Relaxed structures from a DFT study of atomic H adsorbed on Rh(211) precovered with 2.2 (Cp) per nm²

They can include metastable forms and reference structures, such as a clean host or a free molecule. Learned potentials proposed many of the starting structures, and made any amorphous part.

A slab (C20H21Rh120), relaxed in rev-vdW-DF2 with the first 60 atoms held:
161
Lattice="13.4753 0 0 -2.6951 13.2031 0 0 0 25" pbc="T T F"
Rh 6.738 0 6
Rh -0.27 1.32 6
Rh 6.199 2.641 6
Rh -0.808 3.961 6
Rh 5.66 5.281 6
Rh -1.347 6.601 6
Rh 5.121 7.922 6
Rh -1.887 9.242 6
Rh 4.582 10.562 6
Rh -2.426 11.883 6
Rh 2.156 0.44 6.778
Rh 8.624 1.76 6.778
Rh 1.617 3.081 6.778
Rh 8.085 4.401 6.778
Rh 1.078 5.721 6.778
Rh 7.546 7.042 6.778
Rh 0.539 8.362 6.778
Rh 7.007 9.682 6.778
Rh 0 11.002 6.778
Rh 6.468 12.323 6.778
Rh 11.05 0.88 7.556
Rh 4.043 2.2 7.556
Rh 10.511 3.521 7.556
Rh 3.504 4.841 7.556
Rh 9.972 6.161 7.556
Rh 2.965 7.482 7.556
Rh 9.433 8.802 7.556
Rh 2.426 10.122 7.556
Rh 8.894 11.443 7.556
Rh 1.887 12.763 7.556
Rh 0 0 8.334
Rh 6.468 1.32 8.334
Rh -0.539 2.641 8.334
Rh 5.929 3.961 8.334
Rh -1.078 5.281 8.334
Rh 5.39 6.601 8.334
Rh -1.617 7.922 8.334
Rh 4.851 9.242 8.334
Rh -2.156 10.562 8.334
Rh 4.312 11.883 8.334
Rh 8.894 0.44 9.112
Rh 1.887 1.76 9.112
Rh 8.355 3.081 9.112
Rh 1.347 4.401 9.112
Rh 7.816 5.721 9.112
Rh 0.808 7.042 9.112
Rh 7.277 8.362 9.112
Rh 0.27 9.682 9.112
Rh 6.738 11.002 9.112
Rh -0.269 12.323 9.112
Rh 4.312 0.88 9.89
Rh 10.78 2.2 9.89
Rh 3.773 3.521 9.89
Rh 10.241 4.841 9.89
Rh 3.234 6.161 9.89
Rh 9.702 7.482 9.89
Rh 2.695 8.802 9.89
Rh 9.163 10.122 9.89
Rh 2.156 11.443 9.89
Rh 8.624 12.763 9.89
Rh 13.199 1.319 10.665
Rh 6.183 2.632 10.664
Rh 12.652 3.955 10.658
Rh 5.646 5.284 10.655
Rh 12.11 6.595 10.659
Rh 5.102 7.92 10.663
Rh 11.571 9.244 10.661
Rh 4.565 10.561 10.668
Rh 11.035 11.881 10.663
Rh 4.03 13.201 10.658
Rh 2.141 0.434 11.423
Rh 8.615 1.733 11.419
Rh 1.598 3.085 11.428
Rh 8.06 4.394 11.397
Rh 1.058 5.693 11.427
Rh 7.522 7.053 11.409
Rh 0.521 8.358 11.396
Rh 6.981 9.676 11.431
Rh -0.017 11.013 11.407
Rh 6.455 12.326 11.426
Rh 11.053 0.878 12.187
Rh 4.041 2.196 12.216
Rh 10.512 3.503 12.192
Rh 3.502 4.837 12.181
Rh 9.969 6.171 12.191
Rh 2.964 7.466 12.197
Rh 9.429 8.804 12.19
Rh 2.429 10.135 12.2
Rh 8.895 11.441 12.217
Rh 1.886 12.768 12.19
Rh 6.46 1.32 13.021
Rh 12.927 2.635 13.029
Rh 5.914 3.961 13.02
Rh 12.376 5.274 13.017
Rh 5.388 6.587 13.031
Rh 11.848 7.928 13.02
Rh 11.306 10.563 13.031
Rh 4.307 11.902 13.019
Rh -2.694 13.198 13.03
Rh 4.86 9.241 13.072
Rh 1.858 1.758 13.667
Rh 8.315 3.103 13.667
Rh 7.792 5.69 13.672
Rh 0.762 7.059 13.667
Rh 0.237 9.658 13.671
Rh 6.722 11.012 13.671
Rh 7.235 8.322 13.82
Rh -0.329 12.287 13.821
Rh 8.834 0.446 13.898
Rh 1.282 4.403 13.894
Rh 3.76 3.532 14.442
Rh 10.183 4.83 14.397
Rh 2.615 8.788 14.408
Rh 8.619 12.78 14.447
Rh 4.234 0.854 14.478
Rh 10.725 2.236 14.479
Rh 3.174 6.184 14.474
Rh 9.655 7.434 14.468
Rh 9.093 10.094 14.477
Rh 2.096 11.41 14.468
H 4.319 9.168 14.733
C 8.506 1.133 15.982
C 1.462 3.751 16.029
C 0.952 5.088 15.979
C 7.363 8.273 15.98
C -0.194 12.242 15.978
C 6.316 12.997 16.031
H 7.454 1.404 16.089
H -0.101 5.354 16.089
H 0.838 2.868 16.174
H 5.691 12.114 16.177
C 3.061 0.377 16.256
C 9.615 2.051 16.314
C 2.059 6.01 16.308
C 8.462 7.324 16.271
H 6.329 8.031 16.252
C 7.919 9.613 16.255
C 0.902 11.29 16.27
H -1.229 12.003 16.25
C 2.903 3.802 16.35
C 7.758 13.043 16.353
H 2.425 1.212 16.544
C 10.794 1.255 16.52
C 3.241 5.218 16.516
H 7.28 10.446 16.541
C 4.455 0.251 16.577
H 8.28 6.288 16.561
C 9.651 8.067 16.577
C 9.314 9.491 16.573
H 0.718 10.253 16.556
C 2.093 12.029 16.579
H 1.887 6.998 16.738
H 9.444 3.036 16.75
H 11.689 1.591 17.044
H 3.379 3.041 16.976
H 4.137 5.557 17.034
H 8.23 12.281 16.98
H 5.061 1.004 17.084
H 10.544 7.665 17.055
H 9.924 10.246 17.072
H 2.981 11.621 17.064

A slab (C20H21Rh120), relaxed in rev-vdW-DF2 with the first 60 atoms held:
161
Lattice="13.4753 0 0 -2.6951 13.2031 0 0 0 25" pbc="T T F"
Rh 6.738 0 6
Rh -0.27 1.32 6
Rh 6.199 2.641 6
Rh -0.808 3.961 6
Rh 5.66 5.281 6
Rh -1.347 6.601 6
Rh 5.121 7.922 6
Rh -1.887 9.242 6
Rh 4.582 10.562 6
Rh -2.426 11.883 6
Rh 2.156 0.44 6.778
Rh 8.624 1.76 6.778
Rh 1.617 3.081 6.778
Rh 8.085 4.401 6.778
Rh 1.078 5.721 6.778
Rh 7.546 7.042 6.778
Rh 0.539 8.362 6.778
Rh 7.007 9.682 6.778
Rh 0 11.002 6.778
Rh 6.468 12.323 6.778
Rh 11.05 0.88 7.556
Rh 4.043 2.2 7.556
Rh 10.511 3.521 7.556
Rh 3.504 4.841 7.556
Rh 9.972 6.161 7.556
Rh 2.965 7.482 7.556
Rh 9.433 8.802 7.556
Rh 2.426 10.122 7.556
Rh 8.894 11.443 7.556
Rh 1.887 12.763 7.556
Rh 0 0 8.334
Rh 6.468 1.32 8.334
Rh -0.539 2.641 8.334
Rh 5.929 3.961 8.334
Rh -1.078 5.281 8.334
Rh 5.39 6.601 8.334
Rh -1.617 7.922 8.334
Rh 4.851 9.242 8.334
Rh -2.156 10.562 8.334
Rh 4.312 11.883 8.334
Rh 8.894 0.44 9.112
Rh 1.887 1.76 9.112
Rh 8.355 3.081 9.112
Rh 1.347 4.401 9.112
Rh 7.816 5.721 9.112
Rh 0.808 7.042 9.112
Rh 7.277 8.362 9.112
Rh 0.27 9.682 9.112
Rh 6.738 11.002 9.112
Rh -0.269 12.323 9.112
Rh 4.312 0.88 9.89
Rh 10.78 2.2 9.89
Rh 3.773 3.521 9.89
Rh 10.241 4.841 9.89
Rh 3.234 6.161 9.89
Rh 9.702 7.482 9.89
Rh 2.695 8.802 9.89
Rh 9.163 10.122 9.89
Rh 2.156 11.443 9.89
Rh 8.624 12.763 9.89
Rh 13.191 1.316 10.668
Rh 6.185 2.636 10.662
Rh 12.659 3.957 10.658
Rh 5.645 5.274 10.66
Rh 12.108 6.594 10.659
Rh 5.101 7.921 10.657
Rh 11.569 9.244 10.659
Rh 4.566 10.564 10.66
Rh 11.037 11.883 10.662
Rh 4.037 13.201 10.664
Rh 2.145 0.428 11.425
Rh 8.608 1.763 11.434
Rh 1.601 3.077 11.421
Rh 8.075 4.371 11.42
Rh 1.062 5.704 11.409
Rh 7.525 7.037 11.39
Rh 0.509 8.357 11.398
Rh 6.978 9.693 11.414
Rh -0.018 11.021 11.421
Rh 6.458 12.32 11.422
Rh 11.053 0.877 12.226
Rh 4.043 2.201 12.216
Rh 10.517 3.513 12.19
Rh 3.504 4.833 12.191
Rh 9.971 6.14 12.193
Rh 2.967 7.469 12.19
Rh 9.428 8.814 12.192
Rh 2.419 10.141 12.192
Rh 8.892 11.45 12.198
Rh 1.892 12.767 12.188
Rh 6.462 1.325 13.025
Rh -0.534 2.649 13.017
Rh 5.913 3.965 13.017
Rh 12.389 5.274 13.031
Rh 5.378 6.598 13.022
Rh 11.838 7.919 13.025
Rh 4.832 9.238 13.03
Rh 11.309 10.566 13.019
Rh 4.309 11.887 13.038
Rh -2.693 13.195 13.016
Rh 8.869 0.436 13.675
Rh 1.864 1.752 13.667
Rh 7.774 5.742 13.662
Rh 0.77 7.058 13.671
Rh 7.246 8.328 13.666
Rh 0.241 9.646 13.665
Rh 1.278 4.409 13.819
Rh 6.677 10.978 13.808
Rh 8.284 3.079 13.895
Rh -0.322 12.298 13.893
Rh 4.309 0.864 14.447
Rh 9.644 7.468 14.395
Rh 2.636 8.786 14.396
Rh 10.777 2.227 14.472
Rh 3.69 3.513 14.478
Rh 10.178 4.877 14.474
Rh 3.163 6.177 14.466
Rh 9.094 10.065 14.468
Rh 2.118 11.387 14.477
Rh 8.585 12.723 14.527
H 11.889 1.048 15.137
C 8.443 2.448 16.028
C 7.951 3.791 15.968
C 1.378 4.504 15.975
C 6.768 10.88 15.958
C -0.361 11.533 15.977
C -0.421 12.963 16.027
H 6.901 4.073 16.067
H -1.222 10.872 16.08
H 1.352 0.326 16.171
H 7.806 1.573 16.176
H 0.332 4.32 16.246
C 7.846 9.905 16.238
H 5.727 10.648 16.213
C 2.415 3.49 16.253
C 9.067 4.699 16.303
C 2.016 5.809 16.266
C 1.019 11.123 16.309
C 7.344 12.201 16.271
C 3.619 0.282 16.352
C 9.881 2.48 16.372
H 2.155 2.474 16.539
C 10.236 3.892 16.526
H 7.641 8.864 16.494
C 1.792 12.316 16.52
C 3.649 4.151 16.576
C 3.4 5.593 16.577
H 1.44 6.69 16.553
C 9.041 10.616 16.593
C 8.728 12.043 16.619
H 6.721 13.047 16.554
H 8.903 5.687 16.738
H 1.247 10.149 16.745
H 3.752 1.167 16.982
H 10.319 1.726 17.031
H 2.746 12.356 17.044
H 4.498 3.693 17.087
H 11.13 4.226 17.052
H 4.061 6.315 17.057
H 9.907 10.184 17.097
H 9.326 12.772 17.166

A slab (C20H21Rh120), relaxed in rev-vdW-DF2 with the first 60 atoms held:
161
Lattice="13.4753 0 0 -2.6951 13.2031 0 0 0 25" pbc="T T F"
Rh 6.738 0 6
Rh -0.27 1.32 6
Rh 6.199 2.641 6
Rh -0.808 3.961 6
Rh 5.66 5.281 6
Rh -1.347 6.601 6
Rh 5.121 7.922 6
Rh -1.887 9.242 6
Rh 4.582 10.562 6
Rh -2.426 11.883 6
Rh 2.156 0.44 6.778
Rh 8.624 1.76 6.778
Rh 1.617 3.081 6.778
Rh 8.085 4.401 6.778
Rh 1.078 5.721 6.778
Rh 7.546 7.042 6.778
Rh 0.539 8.362 6.778
Rh 7.007 9.682 6.778
Rh 0 11.002 6.778
Rh 6.468 12.323 6.778
Rh 11.05 0.88 7.556
Rh 4.043 2.2 7.556
Rh 10.511 3.521 7.556
Rh 3.504 4.841 7.556
Rh 9.972 6.161 7.556
Rh 2.965 7.482 7.556
Rh 9.433 8.802 7.556
Rh 2.426 10.122 7.556
Rh 8.894 11.443 7.556
Rh 1.887 12.763 7.556
Rh 0 0 8.334
Rh 6.468 1.32 8.334
Rh -0.539 2.641 8.334
Rh 5.929 3.961 8.334
Rh -1.078 5.281 8.334
Rh 5.39 6.601 8.334
Rh -1.617 7.922 8.334
Rh 4.851 9.242 8.334
Rh -2.156 10.562 8.334
Rh 4.312 11.883 8.334
Rh 8.894 0.44 9.112
Rh 1.887 1.76 9.112
Rh 8.355 3.081 9.112
Rh 1.347 4.401 9.112
Rh 7.816 5.721 9.112
Rh 0.808 7.042 9.112
Rh 7.277 8.362 9.112
Rh 0.27 9.682 9.112
Rh 6.738 11.002 9.112
Rh -0.269 12.323 9.112
Rh 4.312 0.88 9.89
Rh 10.78 2.2 9.89
Rh 3.773 3.521 9.89
Rh 10.241 4.841 9.89
Rh 3.234 6.161 9.89
Rh 9.702 7.482 9.89
Rh 2.695 8.802 9.89
Rh 9.163 10.122 9.89
Rh 2.156 11.443 9.89
Rh 8.624 12.763 9.89
Rh 13.189 1.319 10.666
Rh 6.184 2.636 10.663
Rh 12.659 3.958 10.654
Rh 5.645 5.272 10.661
Rh 12.109 6.595 10.659
Rh 5.101 7.92 10.656
Rh 11.569 9.245 10.66
Rh 4.566 10.564 10.658
Rh 11.036 11.881 10.663
Rh 4.036 13.202 10.663
Rh 2.137 0.427 11.436
Rh 8.608 1.764 11.434
Rh 1.601 3.076 11.421
Rh 8.076 4.373 11.419
Rh 1.062 5.703 11.409
Rh 7.526 7.036 11.391
Rh 0.508 8.357 11.398
Rh 6.978 9.691 11.411
Rh -0.019 11.024 11.422
Rh 6.457 12.32 11.421
Rh 11.049 0.879 12.226
Rh 4.043 2.202 12.217
Rh 10.515 3.518 12.184
Rh 3.503 4.834 12.19
Rh 9.972 6.144 12.194
Rh 2.966 7.468 12.19
Rh 9.429 8.816 12.195
Rh 2.419 10.139 12.19
Rh 8.89 11.448 12.199
Rh 1.891 12.767 12.187
Rh 0.003 0.002 13.044
Rh 6.46 1.327 13.021
Rh -0.541 2.658 13.023
Rh 5.922 3.963 13.022
Rh 12.392 5.276 13.027
Rh 5.38 6.595 13.022
Rh 11.838 7.921 13.027
Rh 4.831 9.235 13.029
Rh 11.312 10.566 13.018
Rh 4.309 11.886 13.032
Rh 8.865 0.438 13.671
Rh 1.874 1.762 13.673
Rh 7.777 5.742 13.664
Rh 0.771 7.059 13.671
Rh 7.245 8.327 13.667
Rh 0.242 9.647 13.667
Rh 1.279 4.411 13.821
Rh 6.674 10.961 13.798
Rh 8.295 3.084 13.898
Rh -0.31 12.296 13.903
Rh 4.315 0.864 14.449
Rh 9.643 7.472 14.396
Rh 2.637 8.784 14.395
Rh 10.77 2.219 14.45
Rh 3.698 3.518 14.479
Rh 10.19 4.877 14.473
Rh 3.165 6.178 14.467
Rh 9.093 10.063 14.486
Rh 2.129 11.386 14.474
Rh 8.535 12.727 14.531
H 12.885 0.143 14.658
C 6.72 10.853 15.94
C 8.442 2.441 16.027
C 7.98 3.796 15.985
C 1.384 4.503 15.977
C -0.328 11.52 15.99
C -0.396 12.949 16.038
H 6.938 4.101 16.09
H -1.184 10.852 16.097
H 1.374 0.306 16.19
H 7.787 1.58 16.173
C 7.825 9.916 16.246
H 5.685 10.593 16.186
C 7.25 12.199 16.238
C 9.885 2.44 16.349
C 2.421 3.489 16.254
H 0.339 4.32 16.251
C 9.118 4.677 16.317
C 2.022 5.808 16.268
C 1.056 11.12 16.317
C 3.64 0.278 16.357
H 2.161 2.471 16.538
C 10.273 3.842 16.515
H 7.648 8.874 16.517
C 1.822 12.319 16.521
H 6.592 13.022 16.511
C 3.656 4.149 16.577
C 3.407 5.591 16.578
H 1.447 6.689 16.557
C 8.992 10.669 16.604
C 8.633 12.092 16.614
H 8.98 5.661 16.77
H 1.293 10.148 16.754
H 3.769 1.164 16.986
H 10.331 1.659 16.971
H 11.181 4.151 17.031
H 2.781 12.366 17.036
H 4.505 3.691 17.087
H 4.07 6.312 17.057
H 9.862 10.27 17.126
H 9.194 12.836 17.18

A slab (C20H21Rh120), relaxed in rev-vdW-DF2 with the first 60 atoms held:
161
Lattice="13.4753 0 0 -2.6951 13.2031 0 0 0 25" pbc="T T F"
Rh 6.738 0 6
Rh -0.27 1.32 6
Rh 6.199 2.641 6
Rh -0.808 3.961 6
Rh 5.66 5.281 6
Rh -1.347 6.601 6
Rh 5.121 7.922 6
Rh -1.887 9.242 6
Rh 4.582 10.562 6
Rh -2.426 11.883 6
Rh 2.156 0.44 6.778
Rh 8.624 1.76 6.778
Rh 1.617 3.081 6.778
Rh 8.085 4.401 6.778
Rh 1.078 5.721 6.778
Rh 7.546 7.042 6.778
Rh 0.539 8.362 6.778
Rh 7.007 9.682 6.778
Rh 0 11.002 6.778
Rh 6.468 12.323 6.778
Rh 11.05 0.88 7.556
Rh 4.043 2.2 7.556
Rh 10.511 3.521 7.556
Rh 3.504 4.841 7.556
Rh 9.972 6.161 7.556
Rh 2.965 7.482 7.556
Rh 9.433 8.802 7.556
Rh 2.426 10.122 7.556
Rh 8.894 11.443 7.556
Rh 1.887 12.763 7.556
Rh 0 0 8.334
Rh 6.468 1.32 8.334
Rh -0.539 2.641 8.334
Rh 5.929 3.961 8.334
Rh -1.078 5.281 8.334
Rh 5.39 6.601 8.334
Rh -1.617 7.922 8.334
Rh 4.851 9.242 8.334
Rh -2.156 10.562 8.334
Rh 4.312 11.883 8.334
Rh 8.894 0.44 9.112
Rh 1.887 1.76 9.112
Rh 8.355 3.081 9.112
Rh 1.347 4.401 9.112
Rh 7.816 5.721 9.112
Rh 0.808 7.042 9.112
Rh 7.277 8.362 9.112
Rh 0.27 9.682 9.112
Rh 6.738 11.002 9.112
Rh -0.269 12.323 9.112
Rh 4.312 0.88 9.89
Rh 10.78 2.2 9.89
Rh 3.773 3.521 9.89
Rh 10.241 4.841 9.89
Rh 3.234 6.161 9.89
Rh 9.702 7.482 9.89
Rh 2.695 8.802 9.89
Rh 9.163 10.122 9.89
Rh 2.156 11.443 9.89
Rh 8.624 12.763 9.89
Rh 13.185 1.317 10.655
Rh 6.18 2.641 10.659
Rh 12.652 3.962 10.658
Rh 5.647 5.282 10.66
Rh 12.121 6.6 10.664
Rh 5.107 7.918 10.671
Rh 11.574 9.238 10.663
Rh 4.574 10.56 10.656
Rh 11.034 11.874 10.662
Rh 4.025 13.196 10.659
Rh 2.137 0.434 11.391
Rh 8.597 1.754 11.402
Rh 1.588 3.089 11.411
Rh 8.068 4.418 11.419
Rh 1.066 5.717 11.421
Rh 7.533 7.029 11.426
Rh 0.52 8.366 11.433
Rh 6.991 9.68 11.424
Rh -0.012 10.974 11.42
Rh 6.455 12.305 11.412
Rh 11.053 0.862 12.199
Rh 4.04 2.212 12.191
Rh 10.508 3.538 12.187
Rh 3.503 4.844 12.191
Rh 9.975 6.163 12.186
Rh 2.968 7.479 12.221
Rh 9.432 8.8 12.217
Rh 2.428 10.118 12.184
Rh 8.894 11.44 12.201
Rh 1.888 12.745 12.193
Rh 6.455 1.315 13.029
Rh 12.931 2.643 13.021
Rh 5.917 3.967 13.012
Rh 12.392 5.284 13.034
Rh 5.379 6.594 13.03
Rh 11.848 7.927 13.025
Rh 4.842 9.245 13.025
Rh 11.306 10.564 13.024
Rh 4.309 11.878 13.031
Rh 10.78 13.197 13.012
Rh 8.866 0.455 13.679
Rh 1.863 1.73 13.668
Rh 8.318 3.044 13.663
Rh 0.782 7.039 13.669
Rh 7.247 8.346 13.666
Rh -0.303 12.344 13.664
Rh 1.289 4.369 13.813
Rh 6.667 11.011 13.809
Rh 7.756 5.692 13.896
Rh 0.209 9.685 13.897
Rh 4.259 0.872 14.395
Rh 10.732 2.206 14.409
Rh 2.685 8.815 14.449
Rh 3.713 3.476 14.47
Rh 10.204 4.791 14.467
Rh 3.158 6.131 14.481
Rh 9.691 7.456 14.45
Rh 9.073 10.098 14.473
Rh 2.105 11.476 14.476
Rh 8.585 12.766 14.528
H 11.823 1.093 15.196
C 1.409 4.312 15.971
C 7.74 4.886 15.976
C 7.658 6.314 16.03
C 0.376 9.045 16.029
C -0.118 10.388 15.981
C 6.732 11.036 15.962
H 6.89 4.21 16.076
H -1.167 10.669 16.086
H 0.374 4.069 16.236
H 6.726 6.862 16.185
H -0.259 8.169 16.177
C 7.75 9.999 16.219
H 5.68 10.86 16.215
C 2.506 3.361 16.265
C 9.126 4.496 16.304
C 1.966 5.65 16.252
C 0.999 11.296 16.312
C 7.384 12.319 16.295
C 8.996 6.857 16.351
C 1.818 9.079 16.352
C 9.881 5.701 16.515
H 1.328 6.485 16.533
H 7.471 8.976 16.461
C 2.171 10.491 16.52
H 9.518 0.002 16.591
H 2.32 2.325 16.551
C 3.694 4.101 16.581
C 3.359 5.526 16.579
C 8.987 10.628 16.59
C 8.757 12.069 16.629
H 9.372 3.523 16.733
H 0.837 12.283 16.75
H 10.837 5.753 17.035
H 9.116 7.739 16.988
H 2.282 8.313 16.982
H 3.068 10.821 17.042
H 4.575 3.694 17.08
H 3.962 6.28 17.088
H 9.819 10.142 17.103
H 9.413 12.764 17.153

A slab (C20H20Rh120), relaxed in rev-vdW-DF2 with the first 60 atoms held:
160
Lattice="13.4753 0 0 -2.6951 13.2031 0 0 0 25" pbc="T T F"
Rh 6.738 0 6
Rh -0.27 1.32 6
Rh 6.199 2.641 6
Rh -0.808 3.961 6
Rh 5.66 5.281 6
Rh -1.347 6.601 6
Rh 5.121 7.922 6
Rh -1.887 9.242 6
Rh 4.582 10.562 6
Rh -2.426 11.883 6
Rh 2.156 0.44 6.778
Rh 8.624 1.76 6.778
Rh 1.617 3.081 6.778
Rh 8.085 4.401 6.778
Rh 1.078 5.721 6.778
Rh 7.546 7.042 6.778
Rh 0.539 8.362 6.778
Rh 7.007 9.682 6.778
Rh 0 11.002 6.778
Rh 6.468 12.323 6.778
Rh 11.05 0.88 7.556
Rh 4.043 2.2 7.556
Rh 10.511 3.521 7.556
Rh 3.504 4.841 7.556
Rh 9.972 6.161 7.556
Rh 2.965 7.482 7.556
Rh 9.433 8.802 7.556
Rh 2.426 10.122 7.556
Rh 8.894 11.443 7.556
Rh 1.887 12.763 7.556
Rh 0 0 8.334
Rh 6.468 1.32 8.334
Rh -0.539 2.641 8.334
Rh 5.929 3.961 8.334
Rh -1.078 5.281 8.334
Rh 5.39 6.601 8.334
Rh -1.617 7.922 8.334
Rh 4.851 9.242 8.334
Rh -2.156 10.562 8.334
Rh 4.312 11.883 8.334
Rh 8.894 0.44 9.112
Rh 1.887 1.76 9.112
Rh 8.355 3.081 9.112
Rh 1.347 4.401 9.112
Rh 7.816 5.721 9.112
Rh 0.808 7.042 9.112
Rh 7.277 8.362 9.112
Rh 0.27 9.682 9.112
Rh 6.738 11.002 9.112
Rh -0.269 12.323 9.112
Rh 4.312 0.88 9.89
Rh 10.78 2.2 9.89
Rh 3.773 3.521 9.89
Rh 10.241 4.841 9.89
Rh 3.234 6.161 9.89
Rh 9.702 7.482 9.89
Rh 2.695 8.802 9.89
Rh 9.163 10.122 9.89
Rh 2.156 11.443 9.89
Rh 8.624 12.763 9.89
Rh 13.192 1.317 10.672
Rh 6.185 2.637 10.663
Rh 12.659 3.958 10.657
Rh 5.645 5.273 10.662
Rh 12.109 6.594 10.659
Rh 5.1 7.921 10.658
Rh 11.57 9.244 10.659
Rh 4.566 10.564 10.659
Rh 11.038 11.883 10.662
Rh 4.037 13.201 10.664
Rh 2.144 0.429 11.427
Rh 8.605 1.764 11.432
Rh 1.601 3.076 11.423
Rh 8.075 4.373 11.42
Rh 1.062 5.703 11.409
Rh 7.526 7.037 11.392
Rh 0.51 8.357 11.398
Rh 6.978 9.691 11.412
Rh -0.017 11.022 11.421
Rh 6.456 12.319 11.421
Rh 11.053 0.878 12.222
Rh 4.042 2.202 12.217
Rh 10.514 3.516 12.185
Rh 3.503 4.833 12.192
Rh 9.972 6.144 12.193
Rh 2.966 7.468 12.191
Rh 9.429 8.815 12.192
Rh 2.421 10.14 12.192
Rh 8.892 11.446 12.191
Rh 1.89 12.767 12.188
Rh 6.459 1.327 13.025
Rh 12.932 2.646 13.029
Rh 5.92 3.964 13.023
Rh 12.391 5.275 13.03
Rh 5.379 6.598 13.023
Rh 11.84 7.92 13.026
Rh 4.838 9.243 13.035
Rh 11.313 10.567 13.017
Rh 4.308 11.887 13.034
Rh 10.771 13.195 13.03
Rh 8.867 0.439 13.67
Rh 1.859 1.75 13.67
Rh 7.777 5.745 13.665
Rh 0.771 7.058 13.672
Rh 7.248 8.332 13.669
Rh 0.243 9.646 13.666
Rh 1.276 4.407 13.82
Rh 6.676 10.971 13.815
Rh 8.295 3.084 13.897
Rh -0.325 12.297 13.896
Rh 4.306 0.863 14.448
Rh 10.772 2.215 14.449
Rh 9.644 7.474 14.396
Rh 2.638 8.785 14.396
Rh 3.69 3.512 14.478
Rh 10.187 4.876 14.477
Rh 3.163 6.175 14.466
Rh 9.102 10.077 14.47
Rh 2.121 11.389 14.475
Rh 8.548 12.732 14.481
C 8.463 2.443 16.029
C 7.966 3.785 15.98
C 1.38 4.503 15.977
C 6.803 10.921 15.973
C -0.347 11.515 15.982
C -0.421 12.945 16.03
H 6.916 4.062 16.084
H -1.201 10.845 16.084
H 1.347 0.299 16.179
H 7.832 1.564 16.176
H 5.767 10.685 16.242
C 2.417 3.489 16.254
H 0.335 4.32 16.25
C 9.08 4.696 16.312
C 2.019 5.807 16.267
C 7.894 9.963 16.264
C 1.036 11.119 16.313
C 7.368 12.256 16.256
C 3.615 0.277 16.351
C 9.906 2.481 16.352
H 2.155 2.472 16.539
C 10.254 3.894 16.52
H 7.702 8.927 16.547
C 1.799 12.319 16.519
H 6.735 13.092 16.543
C 3.651 4.148 16.576
C 3.404 5.59 16.577
H 1.444 6.689 16.555
C 9.087 10.695 16.581
C 8.761 12.122 16.579
H 8.915 5.682 16.749
H 1.274 10.147 16.75
H 3.74 1.162 16.982
H 10.371 1.717 16.983
H 11.15 4.226 17.043
H 2.755 12.369 17.04
H 4.501 3.69 17.086
H 4.066 6.311 17.056
H 9.965 10.282 17.078
H 9.371 12.873 17.085
